Relaxed point defects in Lu2O3 (C2/m)

Each is one defect in a periodic cell, named by the atoms that it adds and removes. Nearby atoms may have rearranged, and its site needn't be the most stable one. Unless it was free, the lattice is the bulk crystal's, which may come from another functional.

One interstitial Al atom (AlLu30O45, charge +3), loosely relaxed in r2SCAN:
76
Lattice="5.3652 1.6934 8.2721 1.5123 6.7735 -8.2759 -6.8775 8.4668 0.0038" pbc="T T T"
Lu -3.236 11.797 -7.263
Lu 0.711 8.491 -6.7
O -4.097 13.543 -6.012
O 0.586 6.774 -5.452
O 0.597 10.252 -5.492
O -1.932 12.133 -5.253
O -1.773 8.517 -5.211
Lu 2.619 6.741 -4.294
Lu -4.264 11.879 -4.264
Lu -1.124 10.267 -4.131
Lu -1.116 6.797 -4.047
Lu -1.115 13.545 -3.73
O 3.443 8.439 -3.211
O -3.354 10.194 -3.216
O -3.51 13.545 -3.057
O 0.913 3.372 -2.885
O 0.915 6.781 -2.907
O 0.892 10.165 -2.908
O -1.34 11.848 -2.327
O -1.352 15.241 -2.346
O -1.34 5.111 -2.217
O -1.367 8.434 -2.231
Lu 0.8 5.09 -1.624
Lu 0.751 8.458 -1.61
Lu -6.206 10.175 -1.558
Lu 0.732 11.817 -1.542
Lu -2.461 6.769 -1.202
Lu 4.418 8.485 -1.207
Lu -2.388 10.151 -1.196
Lu -2.491 13.538 -1.077
O -4.397 10.141 -0.357
O -4.493 6.764 -0.329
O 2.432 8.513 -0.292
O 2.5 11.858 -0.322
O 2.415 5.043 -0.222
O -0.081 3.391 -0.081
O -0.083 10.156 -0.088
O 0.162 6.782 -0.005
O -6.837 8.48 -0.003
O 0.028 13.509 0.001
O 4.413 6.795 0.212
O 4.459 10.155 0.217
O -2.439 11.824 0.234
O -2.513 5.399 0.597
O -2.517 8.146 0.59
Lu -4.746 8.519 0.998
Lu 2.48 3.342 1.137
Lu 2.44 6.793 1.118
Lu 2.508 10.18 1.133
Lu -0.487 5.024 1.369
Lu -0.501 8.537 1.379
Lu 6.073 6.774 1.538
Lu -0.799 11.829 1.576
Al -2.711 6.775 1.897
O 1.319 1.709 2.286
O 1.411 8.481 2.348
O 1.32 11.828 2.295
O 1.402 5.088 2.376
O -1.099 6.778 2.68
O -0.92 10.076 2.801
O -0.925 13.543 2.827
O 3.573 3.343 3.04
O -3.446 8.185 3.023
O 3.494 6.781 3.122
Lu 1.107 3.398 4.014
Lu 1.186 6.763 4.032
Lu 1.11 10.174 4.01
Lu 4.243 5.05 4.214
Lu -2.636 10.094 4.172
O 1.96 5.074 5.146
O 1.916 8.481 5.116
O -0.57 6.756 5.394
O -0.607 10.184 5.385
O 4.002 3.384 5.908
Lu -0.807 8.493 6.688
Lu 2.999 5.081 7.115

One interstitial Al atom (AlLu30O45, charge +1), loosely relaxed in r2SCAN:
76
Lattice="5.3652 1.6934 8.2721 1.5123 6.7735 -8.2759 -6.8775 8.4668 0.0038" pbc="T T T"
Lu -2.832 12.017 -7.088
Lu 0.657 8.532 -6.644
O -4.205 13.498 -5.928
O 0.633 6.799 -5.42
O 0.593 10.286 -5.432
O -1.643 8.481 -5.256
O -2.001 11.806 -4.987
Lu 2.617 6.734 -4.27
Lu -4.231 11.783 -4.241
Lu -1.085 6.738 -4.037
Lu -1.107 10.145 -3.978
Lu -1.249 13.468 -3.796
O -3.4 10.083 -3.089
O -3.451 13.508 -3.076
O 3.032 8.474 -2.963
O 0.91 6.657 -2.89
O 0.902 10.263 -2.879
O 0.929 3.328 -2.826
O -1.311 5.045 -2.362
O -1.44 15.299 -2.402
O -1.239 8.452 -2.26
O -1.348 11.842 -2.233
Lu 0.951 8.453 -1.758
Lu 0.743 5.031 -1.533
Lu -6.214 10.143 -1.516
Lu 0.76 11.891 -1.512
Lu -2.408 6.765 -1.176
Lu 4.37 8.473 -1.2
Lu -2.403 10.124 -1.103
Lu -2.453 13.496 -1.033
O -4.478 6.769 -0.487
O -4.439 10.103 -0.301
O 2.44 5.031 -0.208
O 2.372 8.512 -0.168
O 2.472 11.923 -0.247
O 0.089 10.268 -0.059
O 0.041 3.378 0.036
O 0.112 6.748 -0.021
O -0.152 13.551 -0.047
O -0.016 16.902 0.008
O -2.361 5.039 0.173
O 4.411 6.806 0.186
O 4.463 10.165 0.182
O -2.467 11.79 0.338
O -2.323 8.479 0.448
Lu -4.88 8.412 0.991
Lu 2.396 3.304 1.145
Lu 2.473 6.753 1.154
Lu -0.262 8.588 1.237
Lu 2.54 10.253 1.163
Lu -0.66 5.114 1.459
Lu -0.649 11.839 1.491
Lu 5.931 6.714 1.686
Al -2.678 7.413 1.886
O 1.259 1.679 2.325
O 1.323 5.197 2.389
O 1.494 8.45 2.426
O 1.379 11.807 2.372
O -1.099 7.004 2.673
O -0.867 10.08 2.752
O 3.79 6.727 2.946
O -0.926 13.4 2.889
O 3.361 3.334 3.165
O -3.487 8.464 3.155
Lu 1.098 3.428 4.002
Lu 1.045 6.806 4.054
Lu 1.113 10.143 4.054
Lu 4.25 5.038 4.248
Lu -2.511 10.146 4.173
O 1.883 5.136 5.135
O 2.043 8.443 5.076
O -0.675 6.802 5.367
O -0.584 10.13 5.423
O 3.998 3.315 5.882
Lu -0.955 8.452 6.781
Lu 2.915 5.086 7.082

One interstitial Al atom (AlLu30O45, charge +2, atomic moments summing to 0.7 μB), loosely relaxed in r2SCAN:
76
Lattice="5.3652 1.6934 8.2721 1.5123 6.7735 -8.2759 -6.8775 8.4668 0.0038" pbc="T T T"
Lu -3.191 11.939 -7.225
Lu 0.769 8.5 -6.726
O -4.256 13.526 -5.905
O 0.618 10.246 -5.483
O 0.595 6.857 -5.422
O -1.814 8.526 -5.172
O -1.906 12.095 -5.196
Lu 2.605 6.752 -4.277
Lu -4.264 11.853 -4.25
Lu -1.115 10.26 -4.089
Lu -1.108 6.799 -4.033
Lu -1.182 13.553 -3.728
O -3.358 10.166 -3.155
O 3.121 8.474 -3.002
O -3.512 13.533 -3.029
O 0.921 3.35 -2.853
O 0.893 6.716 -2.902
O 0.876 10.249 -2.908
O -1.437 15.311 -2.395
O -1.346 11.859 -2.27
O -1.319 5.079 -2.238
O -1.279 8.454 -2.241
Lu 0.898 8.47 -1.698
Lu 0.806 5.067 -1.588
Lu -6.176 10.147 -1.535
Lu 0.751 11.866 -1.525
Lu -2.436 6.778 -1.218
Lu 4.388 8.512 -1.189
Lu -2.371 10.109 -1.142
Lu -2.492 13.508 -1.045
O -4.495 6.768 -0.5
O -4.389 10.104 -0.311
O 2.495 11.915 -0.278
O 2.429 5.018 -0.178
O 2.423 8.531 -0.203
O 0.012 10.195 -0.066
O 0.024 0.024 0.013
O -0.009 3.379 -0.036
O 0.201 6.766 -0.007
O -0.013 13.537 0.016
O 4.424 6.8 0.177
O 4.458 10.192 0.242
O -2.432 11.796 0.297
O -2.446 5.347 0.514
O -2.441 8.225 0.505
Lu -4.717 8.4 1.033
Lu 2.462 6.787 1.146
Lu 2.479 3.295 1.161
Lu 2.511 10.231 1.158
Lu -0.441 8.521 1.32
Lu -0.476 5.033 1.389
Lu -0.693 11.817 1.524
Lu 5.899 6.751 1.712
Al -2.749 6.804 1.865
O 1.344 1.674 2.33
O 1.366 11.865 2.332
O 1.404 5.163 2.426
O 1.422 8.432 2.395
O -1.131 6.801 2.652
O -0.887 10.075 2.774
O -0.947 13.417 2.878
O 3.776 6.761 2.984
O -3.442 8.254 3.075
O 3.431 3.318 3.159
Lu 1.12 3.418 4.027
Lu 1.141 10.164 4.03
Lu 1.067 6.791 4.066
Lu -2.55 10.086 4.151
Lu 4.238 5.034 4.265
O 2.025 8.453 5.051
O 1.926 5.132 5.178
O -0.639 6.819 5.404
O -0.59 10.146 5.402
O 4 3.371 5.934
Lu -0.956 8.509 6.794
Lu 2.979 5.127 7.158
